Relaxed structures: P6422 TaSi2(0001) on P63/mmc Mg(0001)

3 cells of TaSi2(0001) on 7 of Mg(0001), with [01-10] along [5-4-10]; the film is strained by +0.7% and +0.7% in the plane and −0.1% along its normal. The learned potential PET-MAD placed the film on the substrate, for up to three pairs of terminations. DFT then relaxed up to 6 Å on each side of the interface, with the rest of the substrate held and the rest of the film rigid, and the same atoms of each slab alone.

The interface (35 Mg, 36 Si and 18 Ta atoms), relaxed in r2SCAN+rVV10:
89
Lattice="-1.5709 8.1625 0 -6.2835 -5.4417 0 0 0 38.4" pbc="T T F"
Mg -6.283 -1.814 7.366
Mg -3.142 -1.814 7.366
Mg -4.713 0.907 7.366
Mg -1.571 0.907 7.366
Mg -6.283 3.628 7.366
Mg -3.142 3.628 7.366
Mg -1.571 6.349 7.366
Mg -6.282 -3.629 9.982
Mg -4.711 -0.908 9.982
Mg -1.57 -0.908 9.982
Mg -6.282 1.813 9.982
Mg -3.14 1.813 9.982
Mg -4.711 4.534 9.982
Mg -1.57 4.534 9.982
Mg -6.284 -1.814 12.579
Mg -3.142 -1.814 12.579
Mg -4.713 0.907 12.579
Mg -1.571 0.907 12.579
Mg -6.284 3.628 12.579
Mg -3.142 3.628 12.579
Mg -1.571 6.349 12.579
Mg -4.706 -0.901 15.131
Mg -6.302 1.845 15.134
Mg -3.167 1.832 15.102
Mg -4.749 4.535 15.138
Mg -6.301 -3.611 15.167
Mg -1.601 -0.918 15.161
Mg -1.57 4.571 15.157
Mg -1.717 0.919 17.631
Mg -4.765 0.971 17.703
Mg -3.039 3.577 17.662
Mg -3.228 -1.97 17.784
Mg -6.256 -1.845 17.758
Mg -1.476 6.514 17.768
Mg -6.318 3.659 17.863
Si -3.362 1.466 19.955
Si -1.383 3.291 19.992
Si -5.043 -3.034 20.092
Si -5.948 2.289 20.095
Si -2.803 -1.188 20.201
Ta -5.5 -0.369 20.223
Si -1.911 5.918 20.217
Ta -0.72 0.494 20.254
Ta -4 4.236 20.258
Si -5.942 -4.001 22.328
Si -6.642 -1.245 22.304
Si -4.364 0.529 22.301
Ta -2.361 2.358 22.318
Si -5.063 3.282 22.327
Ta -3.935 -2.178 22.36
Si -1.902 -0.318 22.354
Ta -7.072 1.464 22.365
Si -2.822 5.042 22.36
Ta -6.287 -2.623 24.517
Si -4.156 -0.746 24.503
Si -6.849 0.031 24.505
Si -2.136 0.962 24.512
Ta -4.718 1.907 24.517
Si -7.3 2.876 24.517
Si -2.585 3.762 24.513
Si -5.276 4.57 24.514
Ta -3.146 6.444 24.522
Si -4.971 -3.138 26.711
Si -2.89 -1.205 26.712
Ta -5.504 -0.359 26.716
Ta -0.791 0.548 26.716
Si -3.4 1.396 26.711
Si -6.032 2.423 26.712
Si -1.319 3.33 26.712
Ta -3.933 4.175 26.716
Si -1.829 5.931 26.711
Si -5.962 -4.009 28.874
Ta -3.93 -2.173 28.876
Si -6.612 -1.239 28.876
Si -1.9 -0.332 28.876
Si -4.391 0.526 28.874
Ta -7.071 1.455 28.876
Ta -2.359 2.362 28.876
Si -5.041 3.295 28.876
Si -2.82 5.061 28.874
Ta -6.292 -2.627 30.961
Ta -4.721 1.908 30.961
Ta -3.15 6.442 30.961
Si -4.223 -0.762 31.071
Si -6.786 0.048 31.071
Si -2.074 0.955 31.071
Si -7.365 2.866 31.071
Si -2.652 3.773 31.071
Si -5.215 4.583 31.071

The strained slab of P6422 TaSi2(0001) alone (36 Si and 18 Ta atoms), relaxed in r2SCAN+rVV10:
54
Lattice="-1.5709 8.1625 0 -6.2835 -5.4417 0 0 0 24" pbc="T T F"
Si -5.078 -3.068 6.452
Si -2.792 -1.276 6.452
Si -3.507 1.467 6.452
Si -5.934 2.352 6.452
Si -1.221 3.259 6.452
Si -1.936 6.001 6.452
Ta -5.505 -0.359 6.658
Ta -0.792 0.548 6.658
Ta -3.934 4.176 6.658
Si -5.941 -4.01 8.703
Ta -3.934 -2.172 8.701
Si -6.64 -1.243 8.702
Si -1.927 -0.336 8.702
Si -4.37 0.525 8.703
Ta -7.076 1.455 8.701
Ta -2.364 2.362 8.701
Si -5.069 3.292 8.702
Si -2.8 5.06 8.703
Ta -6.289 -2.626 10.894
Si -4.161 -0.763 10.881
Si -6.847 0.046 10.881
Si -2.134 0.953 10.88
Ta -4.718 1.909 10.894
Si -7.303 2.865 10.881
Si -2.59 3.772 10.881
Si -5.276 4.58 10.88
Ta -3.147 6.444 10.894
Si -4.971 -3.139 13.084
Si -2.891 -1.205 13.085
Ta -5.505 -0.36 13.09
Ta -0.792 0.547 13.09
Si -3.401 1.396 13.084
Si -6.033 2.423 13.085
Si -1.32 3.33 13.085
Ta -3.934 4.175 13.09
Si -1.83 5.931 13.084
Si -5.963 -4.009 15.248
Ta -3.931 -2.173 15.25
Si -6.613 -1.24 15.249
Si -1.901 -0.333 15.249
Si -4.392 0.526 15.248
Ta -7.072 1.455 15.25
Ta -2.36 2.362 15.25
Si -5.042 3.295 15.249
Si -2.821 5.061 15.248
Ta -6.293 -2.627 17.335
Ta -4.722 1.907 17.335
Ta -3.151 6.442 17.335
Si -4.224 -0.762 17.444
Si -6.787 0.048 17.444
Si -2.075 0.955 17.444
Si -7.366 2.866 17.444
Si -2.653 3.773 17.444
Si -5.216 4.583 17.444
